Relaxed point defects in C (Fd-3m)

Each is one defect in a periodic cell, named by the atoms that it adds and removes. Nearby atoms may have rearranged, and its site needn't be the most stable one. Unless it was free, the lattice is the bulk crystal's, which may come from another functional.

Mg in place of one C atom (C127Mg, charge -2), loosely relaxed in r2SCAN:
128
Lattice="7.1207 -7.1207 0 7.1207 0 7.1207 0 -7.1207 7.1207" pbc="T T T"
C 4.875 -3.984 1.321
C 3.137 -2.246 1.321
C 6.521 -5.627 1.491
C 1.491 -0.598 1.485
C 7.597 -8.477 2.244
C 5.763 -6.645 2.246
C 4 -4.894 2.225
C 2.226 -3.12 2.224
C 6.681 -7.561 3.11
C 4.875 -5.798 3.134
C 8.454 -5.788 3.111
C 3.114 -4.008 3.111
C 6.689 -3.984 3.135
C 1.325 -2.246 3.133
C 4.898 -2.223 3.111
C 3.136 -0.434 3.133
C 7.573 -10.236 4.003
C 5.79 -8.452 4.001
C 9.346 -8.458 4.007
C 4.004 -6.67 4.003
C 7.566 -6.676 4.001
C 2.226 -4.894 3.999
C 5.783 -4.894 4.008
C 4.004 -3.116 4.003
C 6.678 -9.347 4.892
C 4.897 -7.566 4.892
C 8.457 -7.566 4.894
C 3.136 -5.798 4.874
C 6.677 -5.785 4.893
C 10.238 -5.786 4.892
C 1.324 -3.986 4.874
C 4.898 -4.009 4.896
C 8.457 -4.005 4.892
C 3.114 -2.223 4.895
C 6.689 -2.247 4.872
C 4.876 -0.433 4.872
C 7.597 -11.996 5.763
C 5.789 -10.237 5.787
C 9.346 -10.232 5.781
C 4.005 -8.452 5.786
C 7.566 -8.456 5.783
C 11.12 -8.458 5.781
C 5.786 -6.675 5.783
C 9.345 -6.676 5.784
C 2.247 -6.645 5.762
C 4.009 -4.894 5.782
C 7.565 -4.896 5.784
C 5.782 -3.121 5.781
C 1.492 -5.633 6.521
C 6.521 -0.603 6.516
C 6.68 -11.129 6.678
C 4.896 -9.347 6.674
C 8.457 -9.345 6.674
C 3.115 -7.563 6.676
C 6.677 -7.566 6.673
C 10.237 -7.566 6.673
C 4.897 -5.786 6.673
C 8.457 -5.785 6.673
C 12.02 -5.79 6.677
C 3.136 -3.986 6.685
C 6.676 -4.006 6.673
C 10.238 -4.005 6.673
C 4.875 -2.247 6.686
C 8.454 -2.223 6.676
C 9.368 -11.994 7.533
C 12.883 -8.479 7.533
Mg 7.556 -13.796 7.564
C 5.762 -11.993 7.594
C 4.004 -10.237 7.569
C 7.565 -10.238 7.564
C 11.125 -10.236 7.557
C 2.247 -8.478 7.594
C 5.786 -8.456 7.564
C 9.345 -8.455 7.563
C 4.003 -6.676 7.563
C 7.565 -6.676 7.563
C 11.128 -6.676 7.564
C 5.785 -4.896 7.563
C 9.345 -4.896 7.563
C 7.565 -3.114 7.563
C 12.02 -7.562 8.45
C 6.681 -2.223 8.449
C 8.454 -11.128 8.451
C 6.677 -9.345 8.454
C 10.238 -9.347 8.453
C 4.897 -7.566 8.453
C 8.457 -7.566 8.454
C 3.115 -5.789 8.451
C 6.676 -5.786 8.454
C 10.236 -5.786 8.454
C 4.897 -4.005 8.454
C 8.457 -4.007 8.453
C 11.125 -12.02 9.34
C 5.783 -10.231 9.346
C 9.343 -10.237 9.34
C 12.91 -10.235 9.34
C 4.009 -8.458 9.345
C 7.565 -8.456 9.344
C 11.128 -8.453 9.34
C 5.785 -6.676 9.343
C 9.345 -6.676 9.344
C 7.565 -4.896 9.343
C 9.367 -13.828 9.366
C 7.535 -11.992 9.368
C 10.237 -11.128 10.232
C 8.458 -9.347 10.234
C 12.02 -9.344 10.232
C 6.676 -7.566 10.233
C 10.239 -7.566 10.235
C 4.896 -5.786 10.234
C 8.457 -5.786 10.233
C 6.678 -4.005 10.235
C 11.125 -13.803 11.124
C 9.343 -12.02 11.123
C 12.91 -12.02 11.125
C 7.56 -10.236 11.124
C 11.127 -10.236 11.124
C 5.782 -8.458 11.119
C 9.343 -8.453 11.125
C 7.565 -6.677 11.125
C 12.02 -11.128 12.016
C 10.236 -9.345 12.015
C 8.454 -7.563 12.016
C 6.681 -5.79 12.016
C 12.884 -13.827 12.881
C 11.127 -12.02 12.907
C 9.342 -10.235 12.907
C 7.536 -8.48 12.88

Mg in place of one C atom (C127Mg, atomic moments summing to 1.5 μB), loosely relaxed in r2SCAN:
128
Lattice="7.1207 -7.1207 0 7.1207 0 7.1207 0 -7.1207 7.1207" pbc="T T T"
C 4.874 -3.984 1.332
C 3.138 -2.247 1.331
C 6.491 -5.603 1.516
C 1.487 -0.602 1.492
C 5.765 -6.666 2.247
C 3.998 -4.894 2.226
C 2.227 -3.122 2.226
C 7.591 -8.484 2.251
C 6.684 -7.567 3.119
C 4.876 -5.788 3.134
C 8.458 -5.793 3.116
C 3.115 -4.006 3.112
C 6.676 -3.984 3.134
C 1.332 -2.248 3.137
C 4.897 -2.224 3.111
C 3.139 -0.441 3.136
C 7.571 -10.236 4.003
C 5.786 -8.455 4.004
C 9.348 -8.458 4.01
C 4.007 -6.674 4.001
C 7.566 -6.676 4.006
C 2.227 -4.894 3.997
C 5.783 -4.894 4.011
C 4.005 -3.115 4.003
C 6.68 -9.346 4.892
C 4.897 -7.565 4.894
C 8.457 -7.567 4.896
C 3.138 -5.791 4.87
C 6.677 -5.786 4.897
C 10.237 -5.787 4.893
C 1.332 -3.982 4.87
C 4.897 -4.008 4.895
C 8.459 -4.007 4.894
C 3.115 -2.225 4.894
C 6.676 -2.247 4.872
C 4.875 -0.443 4.872
C 7.591 -11.989 5.755
C 5.787 -10.233 5.783
C 9.348 -10.23 5.781
C 4.004 -8.452 5.786
C 7.565 -8.455 5.785
C 11.119 -8.458 5.781
C 2.248 -6.651 5.76
C 5.785 -6.675 5.785
C 9.344 -6.676 5.784
C 4.011 -4.894 5.781
C 7.567 -4.897 5.784
C 5.784 -3.124 5.782
C 1.487 -5.629 6.514
C 6.491 -0.628 6.49
C 6.683 -11.12 6.671
C 4.896 -9.345 6.673
C 8.458 -9.344 6.673
C 3.116 -7.562 6.677
C 6.677 -7.565 6.673
C 10.234 -7.567 6.673
C 4.898 -5.785 6.674
C 8.457 -5.787 6.674
C 12.011 -5.788 6.676
C 3.138 -3.984 6.676
C 6.677 -4.009 6.674
C 10.239 -4.006 6.674
C 4.875 -2.247 6.674
C 8.458 -2.23 6.681
C 9.368 -11.995 7.54
Mg 7.546 -13.796 7.564
C 5.765 -11.992 7.572
C 4.007 -10.237 7.565
C 7.566 -10.233 7.563
C 11.128 -10.235 7.562
C 2.247 -8.478 7.587
C 5.785 -8.455 7.563
C 9.345 -8.456 7.564
C 12.885 -8.48 7.555
C 4.006 -6.676 7.563
C 7.565 -6.676 7.564
C 11.122 -6.676 7.563
C 5.786 -4.897 7.564
C 9.344 -4.896 7.562
C 7.566 -3.119 7.564
C 8.458 -11.122 8.446
C 3.117 -5.79 8.449
C 6.677 -9.342 8.453
C 10.238 -9.346 8.453
C 4.898 -7.566 8.453
C 8.457 -7.566 8.453
C 12.011 -7.563 8.451
C 6.677 -5.786 8.454
C 10.234 -5.785 8.453
C 4.896 -4.007 8.454
C 8.458 -4.009 8.455
C 6.683 -2.232 8.455
C 11.124 -12.02 9.342
C 5.783 -10.228 9.345
C 9.345 -10.236 9.343
C 12.907 -10.239 9.343
C 4.011 -8.458 9.346
C 7.567 -8.455 9.342
C 11.125 -8.456 9.344
C 5.786 -6.677 9.342
C 9.345 -6.675 9.342
C 7.565 -4.897 9.342
C 9.369 -13.821 9.366
C 7.559 -11.996 9.364
C 10.237 -11.128 10.232
C 8.459 -9.344 10.234
C 12.02 -9.346 10.233
C 6.677 -7.566 10.231
C 10.237 -7.564 10.233
C 4.897 -5.787 10.233
C 8.458 -5.785 10.231
C 6.679 -4.006 10.235
C 11.128 -13.799 11.126
C 9.345 -12.019 11.123
C 12.907 -12.018 11.123
C 7.568 -10.237 11.124
C 11.126 -10.236 11.124
C 5.783 -8.458 11.117
C 9.346 -8.454 11.125
C 7.566 -6.675 11.12
C 12.02 -11.126 12.014
C 10.238 -9.345 12.016
C 8.457 -7.559 12.01
C 6.683 -5.785 12.008
C 12.885 -13.807 12.88
C 11.125 -12.017 12.903
C 9.346 -10.236 12.906
C 7.559 -8.477 12.884

Mg in place of one C atom (C127Mg, charge +2, atomic moments summing to 1.4 μB), loosely relaxed in r2SCAN:
128
Lattice="7.1207 -7.1207 0 7.1207 0 7.1207 0 -7.1207 7.1207" pbc="T T T"
C 4.865 -3.98 1.342
C 3.138 -2.25 1.341
C 6.495 -5.611 1.508
C 1.53 -0.643 1.531
C 7.573 -8.482 2.249
C 5.769 -6.665 2.242
C 3.997 -4.894 2.226
C 2.227 -3.124 2.227
C 6.68 -7.561 3.123
C 4.866 -5.778 3.139
C 8.455 -5.79 3.122
C 3.111 -4.007 3.113
C 6.655 -3.984 3.135
C 1.336 -2.251 3.139
C 4.893 -2.226 3.113
C 3.139 -0.452 3.137
C 7.561 -10.237 4.003
C 5.784 -8.456 4.003
C 9.348 -8.459 4.011
C 4.004 -6.68 4.002
C 7.567 -6.676 4.009
C 2.226 -4.893 3.995
C 5.783 -4.896 4.012
C 4.005 -3.116 4.003
C 6.675 -9.344 4.894
C 4.898 -7.565 4.894
C 8.455 -7.567 4.898
C 3.139 -5.779 4.869
C 6.676 -5.786 4.898
C 10.234 -5.786 4.895
C 1.336 -3.98 4.867
C 4.893 -4.006 4.893
C 8.455 -4.006 4.894
C 3.111 -2.225 4.894
C 6.656 -2.247 4.872
C 4.866 -0.453 4.867
C 7.573 -11.991 5.757
C 5.785 -10.236 5.783
C 9.348 -10.228 5.78
C 4.008 -8.457 5.782
C 7.564 -8.455 5.785
C 11.118 -8.458 5.781
C 2.252 -6.67 5.759
C 5.786 -6.676 5.785
C 9.344 -6.676 5.784
C 4.014 -4.893 5.78
C 7.566 -4.897 5.785
C 5.783 -3.124 5.783
C 1.53 -5.588 6.475
C 6.495 -0.62 6.499
C 6.68 -11.117 6.677
C 4.898 -9.345 6.674
C 8.456 -9.342 6.672
C 3.127 -7.563 6.676
C 6.676 -7.565 6.674
C 10.229 -7.566 6.674
C 4.9 -5.785 6.673
C 8.455 -5.787 6.674
C 12.006 -5.789 6.677
C 3.139 -3.982 6.666
C 6.677 -4.01 6.673
C 10.235 -4.008 6.674
C 4.866 -2.251 6.664
C 8.455 -2.234 6.677
Mg 7.596 -13.796 7.564
C 5.769 -11.998 7.573
C 9.372 -11.993 7.558
C 4.005 -10.238 7.559
C 7.566 -10.231 7.563
C 11.125 -10.234 7.568
C 2.252 -8.48 7.569
C 5.786 -8.455 7.563
C 9.344 -8.455 7.564
C 12.89 -8.474 7.553
C 4.014 -6.676 7.563
C 7.565 -6.676 7.564
C 11.122 -6.676 7.563
C 5.787 -4.896 7.564
C 9.344 -4.897 7.563
C 7.567 -3.121 7.564
C 8.455 -11.118 8.45
C 12.006 -7.562 8.45
C 6.68 -2.235 8.449
C 6.676 -9.342 8.453
C 10.235 -9.344 8.454
C 4.9 -7.567 8.455
C 8.455 -7.565 8.452
C 3.128 -5.789 8.45
C 6.676 -5.786 8.453
C 10.229 -5.786 8.453
C 4.897 -4.007 8.453
C 8.456 -4.01 8.455
C 11.129 -12.015 9.345
C 5.783 -10.228 9.343
C 9.346 -10.234 9.344
C 12.905 -10.237 9.343
C 4.015 -8.46 9.346
C 7.566 -8.455 9.342
C 11.125 -8.455 9.343
C 5.787 -6.676 9.342
C 9.344 -6.676 9.342
C 7.564 -4.897 9.343
C 9.373 -13.803 9.368
C 7.569 -12.008 9.352
C 10.234 -11.127 10.233
C 8.455 -9.345 10.233
C 12.016 -9.346 10.233
C 6.677 -7.566 10.229
C 10.235 -7.566 10.232
C 4.897 -5.788 10.232
C 8.456 -5.785 10.228
C 6.674 -4.007 10.232
C 11.125 -13.793 11.125
C 9.346 -12.016 11.126
C 12.904 -12.017 11.123
C 7.574 -10.236 11.124
C 11.125 -10.236 11.124
C 5.783 -8.456 11.115
C 9.347 -8.456 11.122
C 7.566 -6.675 11.118
C 12.016 -11.127 12.014
C 10.235 -9.345 12.015
C 8.454 -7.562 12.004
C 6.679 -5.791 12.004
C 12.889 -13.807 12.885
C 11.125 -12.017 12.904
C 9.347 -10.239 12.904
C 7.569 -8.464 12.895

Mg in place of one C atom (C127Mg, charge +4), loosely relaxed in r2SCAN:
128
Lattice="7.1207 -7.1207 0 7.1207 0 7.1207 0 -7.1207 7.1207" pbc="T T T"
C 4.871 -3.976 1.359
C 3.151 -2.257 1.371
C 6.489 -5.595 1.526
C 1.555 -0.662 1.562
C 7.571 -8.465 2.245
C 5.775 -6.668 2.242
C 4.001 -4.891 2.231
C 2.231 -3.123 2.234
C 6.683 -7.558 3.135
C 4.87 -5.764 3.149
C 8.453 -5.787 3.134
C 3.12 -4.004 3.119
C 6.656 -3.976 3.146
C 4.901 -2.223 3.12
C 1.359 -2.257 3.155
C 3.148 -0.472 3.15
C 7.559 -10.233 4.009
C 5.786 -8.454 4.011
C 9.351 -8.455 4.02
C 4.005 -6.684 4.01
C 7.567 -6.672 4.017
C 2.229 -4.889 3.999
C 5.788 -4.891 4.017
C 4.012 -3.112 4.009
C 6.678 -9.339 4.902
C 4.899 -7.561 4.903
C 8.458 -7.561 4.908
C 3.147 -5.752 4.869
C 6.68 -5.783 4.907
C 10.235 -5.781 4.901
C 1.358 -3.967 4.864
C 4.901 -4.001 4.898
C 8.459 -4.004 4.902
C 3.12 -2.22 4.899
C 6.657 -2.247 4.872
C 4.87 -0.458 4.869
C 7.57 -12 5.774
C 5.786 -10.23 5.787
C 9.352 -10.222 5.785
C 4.01 -8.454 5.788
C 7.567 -8.451 5.791
C 11.122 -8.453 5.786
C 2.235 -6.676 5.781
C 5.791 -6.673 5.791
C 9.348 -6.671 5.791
C 4.02 -4.889 5.787
C 7.569 -4.891 5.791
C 5.788 -3.119 5.788
C 1.551 -5.563 6.459
C 6.489 -0.626 6.491
C 3.151 -3.966 6.648
C 6.682 -11.107 6.683
C 4.9 -9.339 6.681
C 8.458 -9.333 6.68
C 3.132 -7.556 6.687
C 6.68 -7.56 6.682
C 10.232 -7.561 6.68
C 4.906 -5.782 6.68
C 8.457 -5.783 6.68
C 12.005 -5.786 6.682
C 6.679 -4.008 6.68
C 10.236 -4.005 6.677
C 4.871 -2.247 6.659
C 8.453 -2.236 6.685
Mg 7.618 -13.794 7.574
C 5.778 -12.002 7.57
C 9.357 -12.005 7.57
C 4.006 -10.233 7.558
C 7.568 -10.225 7.567
C 11.127 -10.232 7.581
C 2.237 -8.459 7.57
C 5.791 -8.452 7.568
C 9.348 -8.45 7.569
C 12.898 -8.462 7.569
C 4.019 -6.672 7.569
C 7.569 -6.671 7.57
C 11.123 -6.672 7.569
C 5.791 -4.891 7.57
C 9.348 -4.893 7.569
C 7.569 -3.118 7.571
C 8.452 -11.106 8.453
C 6.679 -9.335 8.458
C 10.235 -9.338 8.46
C 4.907 -7.562 8.459
C 8.457 -7.561 8.458
C 12.005 -7.556 8.456
C 3.132 -5.789 8.451
C 6.678 -5.783 8.458
C 10.231 -5.783 8.458
C 4.9 -4.004 8.459
C 8.458 -4.011 8.459
C 6.684 -2.236 8.455
C 11.129 -12.01 9.35
C 9.35 -10.231 9.35
C 7.569 -8.451 9.348
C 5.79 -6.671 9.348
C 9.347 -6.673 9.348
C 7.567 -4.892 9.349
C 9.357 -13.788 9.358
C 7.569 -12.001 9.36
C 5.788 -10.224 9.35
C 12.907 -10.232 9.351
C 4.021 -8.455 9.352
C 11.127 -8.453 9.35
C 10.237 -11.122 10.239
C 8.458 -9.34 10.236
C 12.019 -9.341 10.24
C 6.679 -7.561 10.232
C 10.236 -7.562 10.238
C 4.899 -5.782 10.235
C 8.458 -5.782 10.23
C 6.676 -4.004 10.236
C 11.126 -13.78 11.128
C 9.349 -12.011 11.131
C 12.906 -12.01 11.128
C 7.582 -10.232 11.13
C 11.128 -10.231 11.13
C 5.787 -8.453 11.122
C 9.349 -8.454 11.127
C 7.568 -6.672 11.121
C 12.018 -11.122 12.019
C 10.237 -9.341 12.021
C 8.453 -7.557 12.004
C 6.683 -5.785 12.004
C 12.896 -13.795 12.896
C 11.127 -12.011 12.908
C 9.349 -10.233 12.909
C 7.569 -8.462 12.899

Mg in place of one C atom (C127Mg, charge -1, atomic moments summing to 0.7 μB), relaxed in r2SCAN:
128
Lattice="7.1207 -7.1207 0 7.1207 0 7.1207 0 -7.1207 7.1207" pbc="T T T"
C 4.873 -3.984 1.325
C 3.141 -2.248 1.326
C 6.489 -5.616 1.508
C 1.492 -0.6 1.489
C 7.602 -8.484 2.25
C 5.759 -6.661 2.25
C 4 -4.896 2.224
C 2.23 -3.123 2.224
C 6.685 -7.568 3.115
C 4.873 -5.796 3.136
C 8.46 -5.797 3.112
C 3.117 -4.009 3.111
C 6.681 -3.99 3.131
C 1.331 -2.249 3.135
C 4.901 -2.226 3.111
C 3.141 -0.44 3.134
C 7.576 -10.238 4.003
C 5.791 -8.457 4.003
C 9.35 -8.46 4.009
C 4.007 -6.675 4.003
C 7.568 -6.679 4.003
C 2.23 -4.896 3.996
C 5.785 -4.898 4.009
C 4.008 -3.118 4.003
C 6.682 -9.349 4.892
C 4.9 -7.569 4.893
C 8.46 -7.568 4.895
C 3.141 -5.795 4.871
C 6.68 -5.788 4.895
C 10.238 -5.788 4.892
C 1.331 -3.986 4.87
C 4.901 -4.009 4.894
C 8.46 -4.008 4.894
C 3.117 -2.226 4.894
C 6.681 -2.245 4.874
C 4.873 -0.44 4.869
C 7.601 -11.993 5.755
C 5.791 -10.239 5.784
C 9.35 -10.232 5.78
C 4.007 -8.455 5.785
C 7.568 -8.458 5.783
C 11.12 -8.46 5.781
C 5.789 -6.678 5.783
C 9.346 -6.678 5.783
C 2.255 -6.646 5.758
C 4.016 -4.896 5.781
C 7.568 -4.898 5.784
C 5.785 -3.123 5.783
C 1.492 -5.635 6.515
C 6.488 -0.62 6.496
C 6.686 -11.128 6.673
C 4.9 -9.348 6.672
C 8.46 -9.347 6.672
C 3.12 -7.564 6.676
C 6.68 -7.569 6.672
C 10.236 -7.568 6.673
C 4.902 -5.788 6.673
C 8.459 -5.788 6.673
C 12.012 -5.789 6.674
C 3.14 -3.988 6.679
C 6.68 -4.009 6.674
C 10.238 -4.006 6.673
C 4.873 -2.25 6.68
C 8.46 -2.226 6.682
C 9.375 -11.997 7.532
C 12.881 -8.482 7.548
Mg 7.545 -13.798 7.563
C 5.759 -11.993 7.579
C 4.007 -10.238 7.565
C 7.568 -10.238 7.562
C 11.127 -10.238 7.561
C 2.255 -8.48 7.594
C 5.789 -8.458 7.562
C 9.346 -8.458 7.563
C 4.009 -6.678 7.563
C 7.568 -6.678 7.563
C 11.124 -6.678 7.563
C 5.788 -4.898 7.563
C 9.346 -4.898 7.563
C 7.568 -3.117 7.564
C 8.459 -11.13 8.444
C 3.12 -5.792 8.45
C 6.68 -9.346 8.452
C 10.238 -9.349 8.452
C 4.902 -7.568 8.452
C 8.459 -7.568 8.453
C 12.012 -7.566 8.452
C 6.68 -5.787 8.453
C 10.235 -5.787 8.453
C 4.9 -4.007 8.453
C 8.46 -4.009 8.453
C 6.686 -2.228 8.453
C 11.128 -12.021 9.34
C 5.785 -10.232 9.343
C 9.345 -10.241 9.34
C 12.911 -10.238 9.342
C 4.016 -8.46 9.345
C 7.567 -8.457 9.342
C 11.125 -8.458 9.343
C 5.788 -6.677 9.342
C 9.346 -6.678 9.342
C 7.568 -4.898 9.342
C 9.376 -13.831 9.367
C 7.556 -12.006 9.357
C 10.238 -11.13 10.231
C 8.46 -9.347 10.232
C 12.021 -9.347 10.232
C 6.68 -7.567 10.23
C 10.238 -7.568 10.234
C 4.9 -5.787 10.233
C 8.46 -5.787 10.231
C 6.682 -4.007 10.233
C 11.127 -13.801 11.123
C 9.345 -12.021 11.121
C 12.911 -12.019 11.123
C 7.569 -10.238 11.123
C 11.127 -10.238 11.123
C 5.785 -8.458 11.116
C 9.345 -8.455 11.125
C 7.568 -6.677 11.122
C 12.021 -11.129 12.014
C 10.239 -9.346 12.015
C 8.46 -7.559 12.013
C 6.685 -5.787 12.01
C 12.88 -13.814 12.876
C 11.125 -12.018 12.903
C 9.345 -10.236 12.906
C 7.557 -8.47 12.889

Mg in place of one C atom (C127Mg, charge +1, atomic moments summing to 2.2 μB), loosely relaxed in r2SCAN:
128
Lattice="7.1207 -7.1207 0 7.1207 0 7.1207 0 -7.1207 7.1207" pbc="T T T"
C 4.872 -3.983 1.334
C 3.138 -2.248 1.339
C 6.506 -5.614 1.504
C 1.524 -0.633 1.521
C 7.574 -8.481 2.248
C 5.762 -6.664 2.247
C 3.997 -4.895 2.225
C 2.226 -3.124 2.227
C 6.679 -7.562 3.121
C 4.873 -5.785 3.137
C 8.453 -5.788 3.121
C 3.116 -4.007 3.112
C 6.672 -3.984 3.135
C 1.337 -2.249 3.138
C 4.898 -2.226 3.113
C 3.138 -0.45 3.135
C 7.565 -10.237 4.003
C 5.784 -8.456 4.003
C 9.347 -8.459 4.012
C 4.003 -6.676 4.003
C 7.565 -6.675 4.009
C 2.226 -4.893 3.994
C 5.783 -4.895 4.011
C 4.005 -3.116 4.003
C 6.676 -9.345 4.893
C 4.897 -7.565 4.893
C 8.456 -7.567 4.897
C 3.138 -5.781 4.871
C 6.676 -5.786 4.898
C 10.236 -5.786 4.894
C 1.337 -3.982 4.869
C 4.898 -4.006 4.893
C 8.456 -4.006 4.893
C 3.116 -2.225 4.894
C 6.673 -2.247 4.871
C 4.873 -0.446 4.87
C 7.574 -11.991 5.758
C 5.785 -10.234 5.783
C 9.347 -10.228 5.78
C 4.006 -8.456 5.782
C 7.564 -8.456 5.785
C 11.118 -8.457 5.782
C 2.248 -6.669 5.759
C 5.785 -6.677 5.785
C 9.344 -6.676 5.784
C 4.014 -4.893 5.78
C 7.566 -4.897 5.784
C 5.783 -3.123 5.782
C 1.524 -5.598 6.485
C 6.506 -0.616 6.502
C 6.679 -11.119 6.677
C 4.896 -9.346 6.674
C 8.457 -9.342 6.673
C 3.125 -7.563 6.677
C 6.677 -7.565 6.674
C 10.233 -7.566 6.674
C 4.901 -5.784 6.673
C 8.457 -5.787 6.674
C 12.011 -5.788 6.677
C 3.139 -3.984 6.669
C 6.676 -4.01 6.673
C 10.237 -4.007 6.673
C 4.873 -2.249 6.672
C 8.453 -2.234 6.676
Mg 7.58 -13.797 7.564
C 5.762 -11.993 7.575
C 9.369 -11.993 7.556
C 4.003 -10.236 7.563
C 7.564 -10.23 7.563
C 11.124 -10.236 7.564
C 2.248 -8.48 7.571
C 5.786 -8.455 7.561
C 9.344 -8.455 7.564
C 12.882 -8.48 7.552
C 4.013 -6.676 7.563
C 7.566 -6.676 7.563
C 11.122 -6.676 7.563
C 5.786 -4.896 7.565
C 9.344 -4.897 7.563
C 7.564 -3.121 7.564
C 3.126 -5.789 8.45
C 6.679 -2.233 8.45
C 8.453 -11.118 8.451
C 6.676 -9.341 8.454
C 10.236 -9.345 8.454
C 4.901 -7.567 8.454
C 8.457 -7.565 8.453
C 12.012 -7.563 8.451
C 6.677 -5.787 8.453
C 10.233 -5.786 8.452
C 4.896 -4.007 8.453
C 8.457 -4.01 8.454
C 11.127 -12.016 9.345
C 5.782 -10.229 9.344
C 9.344 -10.233 9.344
C 12.905 -10.238 9.343
C 4.014 -8.459 9.347
C 7.567 -8.455 9.342
C 11.125 -8.455 9.343
C 5.786 -6.675 9.343
C 9.345 -6.676 9.342
C 7.564 -4.896 9.343
C 9.37 -13.804 9.367
C 7.556 -11.993 9.366
C 10.235 -11.126 10.233
C 8.456 -9.345 10.234
C 12.017 -9.346 10.232
C 6.676 -7.567 10.229
C 10.236 -7.566 10.232
C 4.897 -5.787 10.233
C 8.456 -5.786 10.229
C 6.676 -4.007 10.233
C 11.123 -13.796 11.124
C 9.345 -12.017 11.125
C 12.905 -12.017 11.123
C 7.566 -10.237 11.124
C 11.125 -10.236 11.124
C 5.782 -8.457 11.116
C 9.346 -8.456 11.122
C 7.564 -6.676 11.118
C 12.017 -11.126 12.015
C 10.236 -9.346 12.015
C 8.452 -7.564 12.005
C 6.679 -5.79 12.006
C 12.882 -13.808 12.881
C 11.125 -12.017 12.904
C 9.345 -10.239 12.904
C 7.556 -8.479 12.882

Mg in place of one C atom (C127Mg, charge +3, atomic moments summing to 0.7 μB), loosely relaxed in r2SCAN:
128
Lattice="7.1207 -7.1207 0 7.1207 0 7.1207 0 -7.1207 7.1207" pbc="T T T"
C 4.873 -3.973 1.352
C 3.145 -2.248 1.352
C 6.489 -5.591 1.526
C 1.533 -0.643 1.539
C 7.575 -8.473 2.248
C 5.781 -6.668 2.238
C 4.004 -4.889 2.227
C 2.233 -3.12 2.228
C 6.685 -7.558 3.13
C 4.873 -5.765 3.143
C 8.457 -5.785 3.129
C 3.119 -4 3.115
C 6.659 -3.975 3.142
C 1.349 -2.249 3.144
C 4.899 -2.22 3.115
C 3.146 -0.455 3.144
C 7.565 -10.23 4.005
C 5.788 -8.452 4.008
C 9.353 -8.454 4.015
C 4.012 -6.678 4.003
C 7.571 -6.672 4.014
C 2.234 -4.886 3.995
C 5.79 -4.89 4.014
C 4.014 -3.11 4.005
C 6.681 -9.339 4.898
C 4.902 -7.56 4.898
C 8.462 -7.561 4.903
C 3.147 -5.765 4.866
C 6.682 -5.781 4.902
C 10.24 -5.781 4.898
C 1.349 -3.971 4.865
C 4.9 -4.001 4.896
C 8.461 -4.003 4.898
C 3.119 -2.22 4.895
C 6.658 -2.246 4.869
C 4.873 -0.456 4.868
C 7.576 -11.988 5.762
C 5.789 -10.229 5.784
C 9.354 -10.221 5.781
C 4.011 -8.451 5.785
C 11.125 -8.453 5.784
C 7.57 -8.449 5.787
C 2.25 -6.667 5.765
C 5.793 -6.671 5.787
C 9.351 -6.67 5.788
C 4.02 -4.887 5.782
C 7.571 -4.892 5.788
C 5.79 -3.119 5.785
C 1.538 -5.575 6.469
C 6.49 -0.63 6.487
C 6.685 -11.108 6.679
C 4.902 -9.339 6.676
C 8.462 -9.335 6.675
C 3.13 -7.555 6.681
C 6.681 -7.56 6.677
C 10.235 -7.561 6.676
C 4.906 -5.78 6.675
C 8.46 -5.782 6.677
C 12.008 -5.785 6.679
C 3.146 -3.972 6.659
C 6.681 -4.007 6.677
C 10.239 -4.002 6.675
C 4.873 -2.247 6.658
C 8.457 -2.233 6.68
Mg 7.598 -13.786 7.561
C 5.781 -12 7.567
C 9.369 -11.992 7.563
C 4.012 -10.233 7.558
C 7.57 -10.223 7.565
C 11.133 -10.229 7.574
C 2.248 -8.47 7.568
C 12.903 -8.463 7.565
C 5.792 -8.45 7.565
C 9.35 -8.449 7.566
C 4.018 -6.67 7.565
C 7.57 -6.67 7.566
C 11.126 -6.67 7.566
C 5.791 -4.893 7.567
C 9.35 -4.892 7.564
C 7.571 -3.119 7.567
C 8.457 -11.108 8.451
C 6.681 -9.335 8.455
C 10.239 -9.338 8.455
C 4.905 -7.562 8.456
C 8.46 -7.559 8.454
C 12.008 -7.557 8.452
C 3.13 -5.786 8.45
C 6.681 -5.782 8.455
C 10.234 -5.78 8.456
C 4.902 -4.003 8.455
C 8.461 -4.007 8.456
C 6.685 -2.234 8.453
C 11.132 -12.011 9.346
C 5.79 -10.223 9.347
C 9.352 -10.229 9.346
C 12.909 -10.233 9.348
C 4.02 -8.454 9.349
C 11.129 -8.452 9.347
C 7.571 -8.449 9.344
C 5.791 -6.67 9.344
C 9.35 -6.671 9.344
C 7.57 -4.892 9.344
C 9.369 -13.795 9.366
C 7.574 -12.001 9.357
C 10.241 -11.122 10.235
C 8.461 -9.339 10.233
C 12.022 -9.34 10.236
C 6.681 -7.56 10.229
C 10.239 -7.56 10.233
C 4.902 -5.781 10.234
C 8.461 -5.779 10.229
C 6.681 -4.003 10.234
C 11.132 -13.784 11.128
C 9.353 -12.01 11.128
C 12.909 -12.01 11.124
C 7.583 -10.231 11.126
C 11.131 -10.231 11.126
C 5.79 -8.452 11.117
C 9.352 -8.452 11.124
C 7.57 -6.67 11.118
C 12.021 -11.121 12.016
C 10.24 -9.34 12.016
C 8.457 -7.555 12.002
C 6.685 -5.784 12.002
C 12.901 -13.795 12.893
C 11.13 -12.01 12.905
C 9.352 -10.232 12.904
C 7.574 -8.461 12.896
